Relaxed structures from a DFT study of atomic Cl adsorbed on Si-terminated CoSi2(111) precovered with 8.1 Cl per nm²

They can include metastable forms and reference structures, such as a clean host or a free molecule. Learned potentials proposed many of the starting structures, and made any amorphous part.

A slab (Cl9Co36Si72), relaxed in rev-vdW-DF2 with the first 54 atoms held:
117
Lattice="11.3475 0 0 -5.6737 9.8272 0 0 0 27.5" pbc="T T F"
Si 0 2.184 6
Si 3.783 2.184 6
Si 7.565 2.184 6
Si -1.891 5.46 6
Si 1.891 5.46 6
Si 5.674 5.46 6
Si -3.782 8.735 6
Si 0 8.735 6
Si 3.783 8.735 6
Co 1.891 1.092 6.772
Co 5.674 1.092 6.772
Co 9.456 1.092 6.772
Co 0 4.368 6.772
Co 3.783 4.368 6.772
Co 7.565 4.368 6.772
Co -1.891 7.643 6.772
Co 1.891 7.643 6.772
Co 5.674 7.643 6.772
Si 0 0 7.544
Si 3.783 0 7.544
Si 7.565 0 7.544
Si -1.891 3.276 7.544
Si 1.891 3.276 7.544
Si 5.674 3.276 7.544
Si -3.783 6.552 7.544
Si 0 6.552 7.544
Si 3.783 6.552 7.544
Si 1.891 1.092 9.088
Si 5.674 1.092 9.088
Si 9.456 1.092 9.088
Si 0 4.368 9.088
Si 3.783 4.368 9.088
Si 7.565 4.368 9.088
Si -1.891 7.643 9.088
Si 1.891 7.643 9.088
Si 5.674 7.643 9.088
Co 0 0 9.861
Co 3.783 0 9.861
Co 7.565 0 9.861
Co -1.891 3.276 9.861
Co 1.891 3.276 9.861
Co 5.674 3.276 9.861
Co -3.783 6.552 9.861
Co 0 6.552 9.861
Co 3.783 6.552 9.861
Si 0 2.184 10.633
Si 3.783 2.184 10.633
Si 7.565 2.184 10.633
Si -1.891 5.46 10.633
Si 1.891 5.46 10.633
Si 5.674 5.46 10.633
Si -3.782 8.735 10.633
Si 0 8.735 10.633
Si 3.783 8.735 10.633
Si 1.889 3.252 12.14
Si 5.672 3.252 12.14
Si 9.454 3.252 12.14
Si -0.002 6.528 12.14
Si 3.78 6.528 12.14
Si 7.563 6.528 12.14
Si -1.893 9.803 12.14
Si 1.889 9.803 12.14
Si 5.672 9.803 12.14
Co -0.014 2.156 13.017
Co 3.768 2.156 13.017
Co 7.551 2.156 13.017
Co -1.905 5.432 13.017
Co 1.877 5.432 13.017
Co 5.66 5.432 13.017
Co -3.797 8.708 13.017
Co -0.014 8.708 13.017
Co 3.768 8.708 13.017
Si 1.888 1.074 13.547
Si 5.67 1.074 13.547
Si 9.453 1.074 13.547
Si -0.004 4.35 13.547
Si 3.779 4.35 13.547
Si 7.561 4.349 13.547
Si -1.895 7.625 13.547
Si 1.888 7.625 13.548
Si 5.67 7.625 13.547
Si 0.731 2.581 15.3
Si 4.514 2.581 15.3
Si 8.296 2.58 15.3
Si -1.16 5.856 15.3
Si 2.623 5.856 15.301
Si 6.405 5.856 15.301
Si -3.052 9.132 15.301
Si 0.731 9.132 15.3
Si 4.513 9.132 15.301
Co 2.637 1.497 15.618
Co 6.42 1.497 15.617
Co 10.202 1.497 15.617
Co 0.746 4.773 15.617
Co 4.528 4.773 15.618
Co 8.311 4.772 15.617
Co -1.146 8.048 15.617
Co 2.637 8.049 15.618
Co 6.419 8.048 15.618
Si 0.749 0.412 16.633
Si 4.531 0.412 16.633
Si 8.313 0.412 16.633
Si -1.142 3.687 16.633
Si 2.641 3.687 16.633
Si 6.423 3.687 16.633
Si -3.033 6.963 16.633
Si 0.749 6.963 16.633
Si 4.532 6.963 16.633
Cl 0.707 0.376 18.694
Cl 4.488 0.376 18.694
Cl 8.271 0.374 18.694
Cl -1.187 3.652 18.694
Cl 2.596 3.652 18.694
Cl 6.378 3.654 18.694
Cl -3.076 6.929 18.694
Cl 0.706 6.929 18.694
Cl 4.487 6.929 18.694

A slab (Cl9Co36Si72), relaxed in rev-vdW-DF2 with the first 54 atoms held:
117
Lattice="11.3475 0 0 -5.6737 9.8272 0 0 0 27.5" pbc="T T F"
Si 0 2.184 6
Si 3.783 2.184 6
Si 7.565 2.184 6
Si -1.891 5.46 6
Si 1.891 5.46 6
Si 5.674 5.46 6
Si -3.782 8.735 6
Si 0 8.735 6
Si 3.783 8.735 6
Co 1.891 1.092 6.772
Co 5.674 1.092 6.772
Co 9.456 1.092 6.772
Co 0 4.368 6.772
Co 3.783 4.368 6.772
Co 7.565 4.368 6.772
Co -1.891 7.643 6.772
Co 1.891 7.643 6.772
Co 5.674 7.643 6.772
Si 0 0 7.544
Si 3.783 0 7.544
Si 7.565 0 7.544
Si -1.891 3.276 7.544
Si 1.891 3.276 7.544
Si 5.674 3.276 7.544
Si -3.783 6.552 7.544
Si 0 6.552 7.544
Si 3.783 6.552 7.544
Si 1.891 1.092 9.088
Si 5.674 1.092 9.088
Si 9.456 1.092 9.088
Si 0 4.368 9.088
Si 3.783 4.368 9.088
Si 7.565 4.368 9.088
Si -1.891 7.643 9.088
Si 1.891 7.643 9.088
Si 5.674 7.643 9.088
Co 0 0 9.861
Co 3.783 0 9.861
Co 7.565 0 9.861
Co -1.891 3.276 9.861
Co 1.891 3.276 9.861
Co 5.674 3.276 9.861
Co -3.783 6.552 9.861
Co 0 6.552 9.861
Co 3.783 6.552 9.861
Si 0 2.184 10.633
Si 3.783 2.184 10.633
Si 7.565 2.184 10.633
Si -1.891 5.46 10.633
Si 1.891 5.46 10.633
Si 5.674 5.46 10.633
Si -3.782 8.735 10.633
Si 0 8.735 10.633
Si 3.783 8.735 10.633
Si -1.869 3.262 12.14
Si 1.913 3.262 12.14
Si 5.696 3.262 12.14
Si -3.76 6.538 12.14
Si 0.022 6.538 12.14
Si 3.805 6.538 12.14
Si -5.652 9.813 12.14
Si -1.869 9.814 12.14
Si 1.913 9.813 12.14
Co 0.025 2.168 13.017
Co 3.807 2.168 13.016
Co 7.59 2.168 13.016
Co -1.866 5.444 13.017
Co 1.916 5.444 13.017
Co 5.698 5.444 13.017
Co -3.757 8.72 13.017
Co 0.025 8.72 13.017
Co 3.807 8.72 13.017
Si 1.899 1.086 13.541
Si 5.681 1.087 13.54
Si 9.463 1.087 13.541
Si 0.007 4.362 13.541
Si 3.79 4.362 13.541
Si 7.572 4.362 13.541
Si -1.884 7.638 13.54
Si 1.899 7.638 13.541
Si 5.681 7.638 13.541
Si -0.717 2.596 15.296
Si 3.065 2.596 15.295
Si 6.848 2.596 15.295
Si -2.608 5.872 15.295
Si 1.174 5.872 15.295
Si 4.956 5.872 15.295
Si -4.5 9.148 15.295
Si -0.717 9.148 15.295
Si 3.065 9.148 15.296
Co 1.154 1.515 15.618
Co 4.937 1.516 15.617
Co 8.719 1.515 15.618
Co -0.737 4.791 15.618
Co 3.046 4.791 15.617
Co 6.828 4.791 15.618
Co -2.628 8.067 15.617
Co 1.154 8.067 15.618
Co 4.937 8.067 15.618
Si 3.031 0.432 16.634
Si 6.813 0.432 16.633
Si 10.596 0.432 16.634
Si 1.14 3.708 16.634
Si 4.922 3.708 16.634
Si 8.704 3.708 16.634
Si -0.751 6.983 16.634
Si 3.031 6.983 16.634
Si 6.814 6.983 16.634
Cl 3.09 0.396 18.694
Cl 6.875 0.397 18.694
Cl 10.655 0.397 18.695
Cl 1.199 3.673 18.695
Cl 4.979 3.673 18.695
Cl 8.763 3.671 18.695
Cl -0.694 6.948 18.694
Cl 3.089 6.947 18.695
Cl 6.873 6.948 18.695

A slab (Cl10Co36Si72), relaxed in rev-vdW-DF2 with the first 54 atoms held:
118
Lattice="11.3475 0 0 -5.6737 9.8272 0 0 0 27.5" pbc="T T F"
Si 0 2.184 6
Si 3.783 2.184 6
Si 7.565 2.184 6
Si -1.891 5.46 6
Si 1.891 5.46 6
Si 5.674 5.46 6
Si -3.782 8.735 6
Si 0 8.735 6
Si 3.783 8.735 6
Co 1.891 1.092 6.772
Co 5.674 1.092 6.772
Co 9.456 1.092 6.772
Co 0 4.368 6.772
Co 3.783 4.368 6.772
Co 7.565 4.368 6.772
Co -1.891 7.643 6.772
Co 1.891 7.643 6.772
Co 5.674 7.643 6.772
Si 0 0 7.544
Si 3.783 0 7.544
Si 7.565 0 7.544
Si -1.891 3.276 7.544
Si 1.891 3.276 7.544
Si 5.674 3.276 7.544
Si -3.783 6.552 7.544
Si 0 6.552 7.544
Si 3.783 6.552 7.544
Si 1.891 1.092 9.088
Si 5.674 1.092 9.088
Si 9.456 1.092 9.088
Si 0 4.368 9.088
Si 3.783 4.368 9.088
Si 7.565 4.368 9.088
Si -1.891 7.643 9.088
Si 1.891 7.643 9.088
Si 5.674 7.643 9.088
Co 0 0 9.861
Co 3.783 0 9.861
Co 7.565 0 9.861
Co -1.891 3.276 9.861
Co 1.891 3.276 9.861
Co 5.674 3.276 9.861
Co -3.783 6.552 9.861
Co 0 6.552 9.861
Co 3.783 6.552 9.861
Si 0 2.184 10.633
Si 3.783 2.184 10.633
Si 7.565 2.184 10.633
Si -1.891 5.46 10.633
Si 1.891 5.46 10.633
Si 5.674 5.46 10.633
Si -3.782 8.735 10.633
Si 0 8.735 10.633
Si 3.783 8.735 10.633
Si 1.901 3.258 12.139
Si 5.697 3.268 12.141
Si -3.763 6.532 12.133
Si 0.026 6.529 12.137
Si 3.799 6.53 12.142
Si -5.661 9.822 12.133
Si -1.866 9.824 12.128
Si 1.926 9.821 12.144
Si -1.865 3.256 12.15
Co 3.808 2.17 13.011
Co 7.596 2.176 13.023
Co -1.865 5.445 13.015
Co 1.906 5.428 13.028
Co 5.707 5.436 13.025
Co -3.758 8.728 12.997
Co 0.035 8.722 12.999
Co 3.808 8.726 13.026
Co 0.008 2.166 13.051
Si 1.9 1.095 13.524
Si 5.686 1.095 13.528
Si 3.789 4.362 13.546
Si 1.904 7.625 13.523
Si 5.682 7.631 13.506
Si -1.877 7.66 13.5
Si 9.449 1.08 13.61
Si -0.005 4.361 13.58
Si 7.574 4.36 13.575
Si -2.621 5.954 15.166
Si -4.514 9.146 15.228
Si -0.735 9.157 15.23
Si -0.753 2.618 15.301
Si 3.062 2.59 15.298
Si 6.87 2.617 15.278
Si 1.143 5.84 15.312
Si 4.977 5.836 15.309
Si 3.047 9.123 15.297
Co 1.137 1.522 15.59
Co 4.955 1.53 15.6
Co 3.04 4.783 15.622
Co 1.13 8.041 15.566
Co 4.921 8.04 15.559
Co -2.638 8.102 15.591
Co -0.817 4.82 15.695
Co 6.899 4.82 15.715
Co 8.709 1.439 15.775
Si 6.72 0.333 16.604
Si 10.695 0.336 16.597
Si 3.018 0.439 16.615
Si 1.12 3.693 16.637
Si 4.941 3.692 16.639
Si -0.76 7.033 16.614
Si 3.023 6.968 16.603
Si 6.801 7.045 16.624
Si 8.69 4.388 17.175
Cl 8.699 2.358 17.847
Cl -0.497 7.178 18.649
Cl 6.669 0.237 18.669
Cl 10.801 0.271 18.662
Cl 3.064 0.449 18.677
Cl 1.142 3.662 18.702
Cl 4.996 3.667 18.705
Cl 3.064 6.959 18.665
Cl 6.603 7.221 18.663
Cl -2.644 4.983 19.169

A slab (Cl10Co36Si72), relaxed in rev-vdW-DF2 with the first 54 atoms held:
118
Lattice="11.3475 0 0 -5.6737 9.8272 0 0 0 27.5" pbc="T T F"
Si 0 2.184 6
Si 3.783 2.184 6
Si 7.565 2.184 6
Si -1.891 5.46 6
Si 1.891 5.46 6
Si 5.674 5.46 6
Si -3.782 8.735 6
Si 0 8.735 6
Si 3.783 8.735 6
Co 1.891 1.092 6.772
Co 5.674 1.092 6.772
Co 9.456 1.092 6.772
Co 0 4.368 6.772
Co 3.783 4.368 6.772
Co 7.565 4.368 6.772
Co -1.891 7.643 6.772
Co 1.891 7.643 6.772
Co 5.674 7.643 6.772
Si 0 0 7.544
Si 3.783 0 7.544
Si 7.565 0 7.544
Si -1.891 3.276 7.544
Si 1.891 3.276 7.544
Si 5.674 3.276 7.544
Si -3.783 6.552 7.544
Si 0 6.552 7.544
Si 3.783 6.552 7.544
Si 1.891 1.092 9.088
Si 5.674 1.092 9.088
Si 9.456 1.092 9.088
Si 0 4.368 9.088
Si 3.783 4.368 9.088
Si 7.565 4.368 9.088
Si -1.891 7.643 9.088
Si 1.891 7.643 9.088
Si 5.674 7.643 9.088
Co 0 0 9.861
Co 3.783 0 9.861
Co 7.565 0 9.861
Co -1.891 3.276 9.861
Co 1.891 3.276 9.861
Co 5.674 3.276 9.861
Co -3.783 6.552 9.861
Co 0 6.552 9.861
Co 3.783 6.552 9.861
Si 0 2.184 10.633
Si 3.783 2.184 10.633
Si 7.565 2.184 10.633
Si -1.891 5.46 10.633
Si 1.891 5.46 10.633
Si 5.674 5.46 10.633
Si -3.782 8.735 10.633
Si 0 8.735 10.633
Si 3.783 8.735 10.633
Si -1.877 3.27 12.133
Si 1.918 3.272 12.128
Si 5.709 3.268 12.143
Si 0.011 6.533 12.139
Si 3.808 6.543 12.141
Si -5.653 9.807 12.133
Si -1.864 9.804 12.137
Si 1.909 9.805 12.141
Si -3.756 6.531 12.15
Co 0.026 2.175 12.996
Co 3.82 2.169 12.998
Co 7.593 2.173 13.025
Co 1.919 5.445 13.01
Co 5.707 5.45 13.024
Co -3.755 8.72 13.015
Co 0.017 8.703 13.028
Co 3.817 8.711 13.024
Co -1.882 5.441 13.05
Si 1.907 1.107 13.5
Si 5.688 1.072 13.522
Si 9.466 1.078 13.505
Si 0.011 4.37 13.524
Si 3.797 4.37 13.527
Si 1.9 7.637 13.545
Si 7.559 4.355 13.609
Si -1.895 7.635 13.58
Si 5.685 7.635 13.576
Si -0.729 2.593 15.227
Si 3.051 2.604 15.23
Si -4.509 9.228 15.167
Si 6.832 2.569 15.296
Si -2.641 5.892 15.3
Si 1.174 5.864 15.298
Si 4.982 5.891 15.279
Si -0.745 9.114 15.312
Si 3.089 9.11 15.309
Co 1.147 1.548 15.591
Co 4.915 1.487 15.566
Co 8.706 1.486 15.559
Co -0.751 4.795 15.59
Co 3.066 4.804 15.599
Co 1.152 8.056 15.622
Co -2.705 8.094 15.696
Co 5.011 8.094 15.715
Co 6.821 4.713 15.774
Si 6.809 0.415 16.602
Si 3.026 0.479 16.613
Si 10.586 0.492 16.622
Si 4.833 3.607 16.602
Si 8.806 3.61 16.596
Si 1.13 3.712 16.614
Si -0.767 6.966 16.636
Si 3.053 6.965 16.638
Si 6.801 7.663 17.176
Cl 6.811 5.633 17.846
Cl 3.29 0.624 18.647
Cl 6.85 0.406 18.664
Cl 10.389 0.669 18.662
Cl 4.784 3.51 18.667
Cl 8.912 3.545 18.661
Cl 1.176 3.722 18.676
Cl -0.745 6.935 18.701
Cl 3.108 6.94 18.703
Cl -4.532 8.258 19.169

A slab (Cl10Co36Si72), relaxed in rev-vdW-DF2 with the first 54 atoms held:
118
Lattice="11.3475 0 0 -5.6737 9.8272 0 0 0 27.5" pbc="T T F"
Si 0 2.184 6
Si 3.783 2.184 6
Si 7.565 2.184 6
Si -1.891 5.46 6
Si 1.891 5.46 6
Si 5.674 5.46 6
Si -3.782 8.735 6
Si 0 8.735 6
Si 3.783 8.735 6
Co 1.891 1.092 6.772
Co 5.674 1.092 6.772
Co 9.456 1.092 6.772
Co 0 4.368 6.772
Co 3.783 4.368 6.772
Co 7.565 4.368 6.772
Co -1.891 7.643 6.772
Co 1.891 7.643 6.772
Co 5.674 7.643 6.772
Si 0 0 7.544
Si 3.783 0 7.544
Si 7.565 0 7.544
Si -1.891 3.276 7.544
Si 1.891 3.276 7.544
Si 5.674 3.276 7.544
Si -3.783 6.552 7.544
Si 0 6.552 7.544
Si 3.783 6.552 7.544
Si 1.891 1.092 9.088
Si 5.674 1.092 9.088
Si 9.456 1.092 9.088
Si 0 4.368 9.088
Si 3.783 4.368 9.088
Si 7.565 4.368 9.088
Si -1.891 7.643 9.088
Si 1.891 7.643 9.088
Si 5.674 7.643 9.088
Co 0 0 9.861
Co 3.783 0 9.861
Co 7.565 0 9.861
Co -1.891 3.276 9.861
Co 1.891 3.276 9.861
Co 5.674 3.276 9.861
Co -3.783 6.552 9.861
Co 0 6.552 9.861
Co 3.783 6.552 9.861
Si 0 2.184 10.633
Si 3.783 2.184 10.633
Si 7.565 2.184 10.633
Si -1.891 5.46 10.633
Si 1.891 5.46 10.633
Si 5.674 5.46 10.633
Si -3.782 8.735 10.633
Si 0 8.735 10.633
Si 3.783 8.735 10.633
Si 0.018 0.017 12.126
Si 3.806 0.018 12.13
Si 7.581 0.017 12.13
Si -1.872 3.359 12.179
Si 1.92 3.36 12.18
Si 5.701 3.365 12.188
Si 0.017 6.509 12.198
Si 3.802 6.51 12.195
Si 7.581 6.511 12.195
Co 0.021 2.237 12.856
Co 3.808 2.242 12.878
Co 7.585 2.239 12.879
Co -3.761 8.788 12.985
Co 0.017 8.781 12.995
Co 3.795 8.786 12.984
Co -1.885 5.454 13.199
Co 1.915 5.455 13.199
Co 5.691 5.46 13.218
Si 1.914 1.164 13.482
Si 5.691 1.163 13.486
Si 9.467 1.162 13.49
Si -1.879 7.681 13.537
Si 1.906 7.682 13.539
Si 5.687 7.689 13.524
Si 0.013 4.277 13.834
Si 3.81 4.27 13.873
Si 7.567 4.266 13.877
Si 0.016 1.775 15.103
Si 3.819 1.814 15.183
Si 7.571 1.815 15.19
Si -3.763 8.248 15.297
Si 0.019 8.22 15.31
Si 3.802 8.256 15.299
Si -1.871 4.911 15.496
Si 1.905 4.918 15.494
Co 5.693 0.582 15.625
Si 5.693 4.919 15.558
Co 1.914 0.612 15.65
Co 9.471 0.619 15.666
Co -1.88 7.114 15.681
Co 1.918 7.119 15.683
Co 5.691 7.135 15.661
Co 0.019 3.833 16.156
Co 3.819 3.871 16.216
Co 7.565 3.867 16.219
Si -1.877 9.354 16.582
Si 1.909 9.355 16.587
Si 5.693 9.367 16.584
Si 1.872 2.58 16.668
Si 9.525 2.57 16.725
Si 0.017 6.141 16.724
Si 3.815 6.184 16.733
Si 7.564 6.183 16.733
Si 5.686 2.554 16.806
Cl -0.03 2.888 18.311
Cl 2.93 3.383 18.348
Cl 8.389 3.394 18.357
Cl -1.947 9.362 18.65
Cl 1.985 9.372 18.655
Cl 5.701 9.389 18.658
Cl 0.02 6.349 18.784
Cl 3.873 6.451 18.786
Cl 7.512 6.461 18.784
Cl 5.667 2.228 18.864

A slab (Cl10Co36Si72), relaxed in rev-vdW-DF2 with the first 54 atoms held:
118
Lattice="11.3475 0 0 -5.6737 9.8272 0 0 0 27.5" pbc="T T F"
Si 0 2.184 6
Si 3.783 2.184 6
Si 7.565 2.184 6
Si -1.891 5.46 6
Si 1.891 5.46 6
Si 5.674 5.46 6
Si -3.782 8.735 6
Si 0 8.735 6
Si 3.783 8.735 6
Co 1.891 1.092 6.772
Co 5.674 1.092 6.772
Co 9.456 1.092 6.772
Co 0 4.368 6.772
Co 3.783 4.368 6.772
Co 7.565 4.368 6.772
Co -1.891 7.643 6.772
Co 1.891 7.643 6.772
Co 5.674 7.643 6.772
Si 0 0 7.544
Si 3.783 0 7.544
Si 7.565 0 7.544
Si -1.891 3.276 7.544
Si 1.891 3.276 7.544
Si 5.674 3.276 7.544
Si -3.783 6.552 7.544
Si 0 6.552 7.544
Si 3.783 6.552 7.544
Si 1.891 1.092 9.088
Si 5.674 1.092 9.088
Si 9.456 1.092 9.088
Si 0 4.368 9.088
Si 3.783 4.368 9.088
Si 7.565 4.368 9.088
Si -1.891 7.643 9.088
Si 1.891 7.643 9.088
Si 5.674 7.643 9.088
Co 0 0 9.861
Co 3.783 0 9.861
Co 7.565 0 9.861
Co -1.891 3.276 9.861
Co 1.891 3.276 9.861
Co 5.674 3.276 9.861
Co -3.783 6.552 9.861
Co 0 6.552 9.861
Co 3.783 6.552 9.861
Si 0 2.184 10.633
Si 3.783 2.184 10.633
Si 7.565 2.184 10.633
Si -1.891 5.46 10.633
Si 1.891 5.46 10.633
Si 5.674 5.46 10.633
Si -3.782 8.735 10.633
Si 0 8.735 10.633
Si 3.783 8.735 10.633
Si 7.585 0.001 12.139
Si -1.881 3.267 12.133
Si 1.917 3.269 12.133
Si -3.76 6.525 12.144
Si 0.026 6.548 12.142
Si 3.801 6.535 12.141
Si -5.659 9.807 12.128
Si -1.859 9.816 12.137
Si 5.703 3.263 12.15
Co 0.019 2.167 12.997
Co 3.808 2.168 13.015
Co -1.871 5.442 13.026
Co 1.928 5.443 13.025
Co 5.696 5.437 13.023
Co -3.753 8.711 12.999
Co 0.035 8.738 13.028
Co 3.807 8.72 13.011
Co 7.584 2.186 13.051
Si 1.884 1.072 13.5
Si 9.458 1.083 13.524
Si 0.015 4.367 13.505
Si -1.869 7.642 13.523
Si 1.899 7.641 13.546
Si 5.677 7.631 13.528
Si 5.677 1.1 13.58
Si 3.793 4.364 13.576
Si 7.571 4.38 13.61
Si -0.722 2.612 15.228
Si 2.99 2.569 15.166
Si -4.515 9.161 15.23
Si 6.813 2.619 15.301
Si 4.952 5.845 15.279
Si -2.595 5.903 15.298
Si 1.217 5.875 15.309
Si -0.704 9.193 15.312
Si 3.07 9.156 15.298
Co 1.121 1.51 15.591
Co 8.707 1.53 15.59
Co -0.72 4.822 15.559
Co 4.935 8.047 15.6
Co -2.616 8.104 15.566
Co 1.161 8.079 15.622
Co 4.874 1.573 15.696
Co 3.058 4.718 15.715
Co 6.891 4.841 15.776
Si 2.986 0.417 16.614
Si 10.585 0.443 16.615
Si 6.818 0.459 16.637
Si 1.082 3.691 16.624
Si 8.839 3.673 16.598
Si -0.741 7 16.603
Si 3.056 6.978 16.639
Si 6.854 7.117 16.604
Si 4.327 3.384 17.176
Cl 6.091 4.389 17.848
Cl 2.991 0.118 18.649
Cl 10.599 0.398 18.677
Cl 6.855 0.456 18.702
Cl 8.949 3.613 18.662
Cl 0.83 3.775 18.663
Cl 3.104 6.943 18.704
Cl -0.713 6.971 18.665
Cl 6.911 7.209 18.669
Cl 3.818 3.076 19.17

A slab (Cl10Co36Si72), relaxed in rev-vdW-DF2 with the first 54 atoms held:
118
Lattice="11.3475 0 0 -5.6737 9.8272 0 0 0 27.5" pbc="T T F"
Si 0 2.184 6
Si 3.783 2.184 6
Si 7.565 2.184 6
Si -1.891 5.46 6
Si 1.891 5.46 6
Si 5.674 5.46 6
Si -3.782 8.735 6
Si 0 8.735 6
Si 3.783 8.735 6
Co 1.891 1.092 6.772
Co 5.674 1.092 6.772
Co 9.456 1.092 6.772
Co 0 4.368 6.772
Co 3.783 4.368 6.772
Co 7.565 4.368 6.772
Co -1.891 7.643 6.772
Co 1.891 7.643 6.772
Co 5.674 7.643 6.772
Si 0 0 7.544
Si 3.783 0 7.544
Si 7.565 0 7.544
Si -1.891 3.276 7.544
Si 1.891 3.276 7.544
Si 5.674 3.276 7.544
Si -3.783 6.552 7.544
Si 0 6.552 7.544
Si 3.783 6.552 7.544
Si 1.891 1.092 9.088
Si 5.674 1.092 9.088
Si 9.456 1.092 9.088
Si 0 4.368 9.088
Si 3.783 4.368 9.088
Si 7.565 4.368 9.088
Si -1.891 7.643 9.088
Si 1.891 7.643 9.088
Si 5.674 7.643 9.088
Co 0 0 9.861
Co 3.783 0 9.861
Co 7.565 0 9.861
Co -1.891 3.276 9.861
Co 1.891 3.276 9.861
Co 5.674 3.276 9.861
Co -3.783 6.552 9.861
Co 0 6.552 9.861
Co 3.783 6.552 9.861
Si 0 2.184 10.633
Si 3.783 2.184 10.633
Si 7.565 2.184 10.633
Si -1.891 5.46 10.633
Si 1.891 5.46 10.633
Si 5.674 5.46 10.633
Si -3.782 8.735 10.633
Si 0 8.735 10.633
Si 3.783 8.735 10.633
Si -3.766 6.57 12.13
Si 0.019 6.57 12.126
Si 3.806 6.571 12.13
Si 0.027 0.09 12.188
Si 3.802 0.084 12.179
Si 7.594 0.085 12.18
Si 1.908 3.236 12.194
Si 5.691 3.234 12.198
Si 9.476 3.235 12.195
Co -3.762 8.792 12.879
Co 0.021 8.789 12.856
Co 3.808 8.794 12.878
Co -1.878 5.512 12.983
Co 1.913 5.513 12.984
Co 5.691 5.506 12.995
Co 0.017 2.186 13.217
Co 3.789 2.18 13.198
Co 7.589 2.18 13.198
Si 0.014 4.415 13.524
Si 3.795 4.407 13.537
Si 7.58 4.408 13.538
Si -1.88 7.715 13.49
Si 1.914 7.717 13.483
Si 5.691 7.715 13.486
Si 5.687 1.003 13.833
Si 1.893 0.993 13.876
Si 9.484 0.996 13.872
Si 0.016 8.328 15.104
Si -3.776 8.369 15.19
Si 3.82 8.368 15.184
Si 5.693 4.947 15.31
Si -1.871 4.982 15.299
Si 1.912 4.975 15.296
Si 3.803 1.638 15.496
Si 7.578 1.644 15.493
Si 0.02 1.646 15.557
Co 5.693 7.136 15.625
Co 3.794 3.841 15.68
Co 7.592 3.845 15.684
Co 0.018 3.863 15.661
Co -1.876 7.173 15.665
Co 1.915 7.167 15.651
Co 1.891 0.594 16.218
Co 5.692 0.559 16.156
Co 9.493 0.598 16.215
Si 0.02 6.094 16.583
Si 3.797 6.081 16.582
Si 7.583 6.082 16.587
Si 1.89 2.91 16.732
Si 5.691 2.868 16.724
Si 9.489 2.911 16.732
Si -1.823 9.124 16.723
Si 1.872 9.134 16.669
Si 5.686 9.109 16.806
Cl 8.606 0.112 18.348
Cl -0.028 9.443 18.312
Cl 2.714 0.118 18.356
Cl 3.726 6.088 18.649
Cl 0.027 6.117 18.657
Cl 7.659 6.099 18.655
Cl 5.694 3.078 18.784
Cl -1.8 3.179 18.785
Cl 1.838 3.188 18.783
Cl 5.666 8.779 18.863

A slab (Cl9Co36Si72), relaxed in rev-vdW-DF2 with the first 54 atoms held:
117
Lattice="11.3475 0 0 -5.6737 9.8272 0 0 0 27.5" pbc="T T F"
Si 0 2.184 6
Si 3.783 2.184 6
Si 7.565 2.184 6
Si -1.891 5.46 6
Si 1.891 5.46 6
Si 5.674 5.46 6
Si -3.782 8.735 6
Si 0 8.735 6
Si 3.783 8.735 6
Co 1.891 1.092 6.772
Co 5.674 1.092 6.772
Co 9.456 1.092 6.772
Co 0 4.368 6.772
Co 3.783 4.368 6.772
Co 7.565 4.368 6.772
Co -1.891 7.643 6.772
Co 1.891 7.643 6.772
Co 5.674 7.643 6.772
Si 0 0 7.544
Si 3.783 0 7.544
Si 7.565 0 7.544
Si -1.891 3.276 7.544
Si 1.891 3.276 7.544
Si 5.674 3.276 7.544
Si -3.783 6.552 7.544
Si 0 6.552 7.544
Si 3.783 6.552 7.544
Si 1.891 1.092 9.088
Si 5.674 1.092 9.088
Si 9.456 1.092 9.088
Si 0 4.368 9.088
Si 3.783 4.368 9.088
Si 7.565 4.368 9.088
Si -1.891 7.643 9.088
Si 1.891 7.643 9.088
Si 5.674 7.643 9.088
Co 0 0 9.861
Co 3.783 0 9.861
Co 7.565 0 9.861
Co -1.891 3.276 9.861
Co 1.891 3.276 9.861
Co 5.674 3.276 9.861
Co -3.783 6.552 9.861
Co 0 6.552 9.861
Co 3.783 6.552 9.861
Si 0 2.184 10.633
Si 3.783 2.184 10.633
Si 7.565 2.184 10.633
Si -1.891 5.46 10.633
Si 1.891 5.46 10.633
Si 5.674 5.46 10.633
Si -3.782 8.735 10.633
Si 0 8.735 10.633
Si 3.783 8.735 10.633
Si -1.868 3.263 12.14
Si 1.914 3.263 12.14
Si 5.697 3.263 12.14
Si -3.76 6.539 12.14
Si 0.023 6.539 12.14
Si 3.806 6.539 12.14
Si -5.651 9.814 12.14
Si -1.868 9.814 12.14
Si 1.914 9.814 12.14
Co 0.026 2.169 13.016
Co 3.808 2.17 13.017
Co 7.591 2.17 13.017
Co -1.865 5.445 13.017
Co 1.917 5.445 13.017
Co 5.699 5.445 13.017
Co -3.757 8.721 13.017
Co 0.026 8.721 13.017
Co 3.808 8.721 13.017
Si 1.9 1.088 13.541
Si 5.682 1.088 13.541
Si 9.465 1.087 13.54
Si 0.008 4.363 13.541
Si 3.791 4.363 13.541
Si 7.573 4.363 13.541
Si -1.883 7.639 13.541
Si 1.9 7.639 13.541
Si 5.682 7.639 13.541
Si -0.716 2.598 15.294
Si 3.066 2.598 15.295
Si 6.849 2.598 15.295
Si -2.607 5.874 15.295
Si 1.175 5.873 15.295
Si 4.958 5.874 15.295
Si -4.498 9.149 15.295
Si -0.716 9.149 15.295
Si 3.066 9.149 15.294
Co 1.156 1.517 15.618
Co 4.938 1.517 15.618
Co 8.72 1.517 15.617
Co -0.736 4.793 15.618
Co 3.047 4.793 15.618
Co 6.83 4.793 15.618
Co -2.627 8.069 15.618
Co 1.156 8.069 15.618
Co 4.938 8.069 15.618
Si 3.032 0.434 16.633
Si 6.815 0.434 16.633
Si 10.597 0.434 16.633
Si 1.141 3.709 16.633
Si 4.923 3.71 16.633
Si 8.706 3.71 16.633
Si -0.75 6.985 16.633
Si 3.032 6.985 16.633
Si 6.815 6.986 16.633
Cl 3.093 0.398 18.694
Cl 6.875 0.397 18.694
Cl 10.658 0.398 18.694
Cl 1.202 3.673 18.694
Cl 4.984 3.673 18.694
Cl 8.767 3.671 18.694
Cl -0.69 6.949 18.694
Cl 3.093 6.949 18.694
Cl 6.876 6.949 18.694
